Relaxed structures from a DFT study of HfO2 (P21/c)

They can include metastable forms and reference structures, such as a clean host or a free molecule. Learned potentials proposed many of the starting structures, and made any amorphous part.

A crystal (HfO2), relaxed in rev-vdW-DF2:
{"group": "P2_1/c", "cell": {"a": 5.123, "b": 5.204, "c": 5.303, "beta": 99.41}, "sites": [["Hf", "4e", 0.2767, 0.0422, 0.2083], ["O", "4e", 0.0718, 0.1627, 0.8409], ["O", "4e", 0.4469, 0.7418, 0.9795]]}

A crystal (HfO2), relaxed in rev-vdW-DF2:
{"group": "Pbca", "cell": {"a": 5.183, "b": 5.302, "c": 10.165}, "sites": [["Hf", "8c", 0.0414, 0.6583, 0.6383], ["O", "8c", 0.1684, 0.1673, 0.0336], ["O", "8c", 0.2467, 0.0871, 0.2767]]}
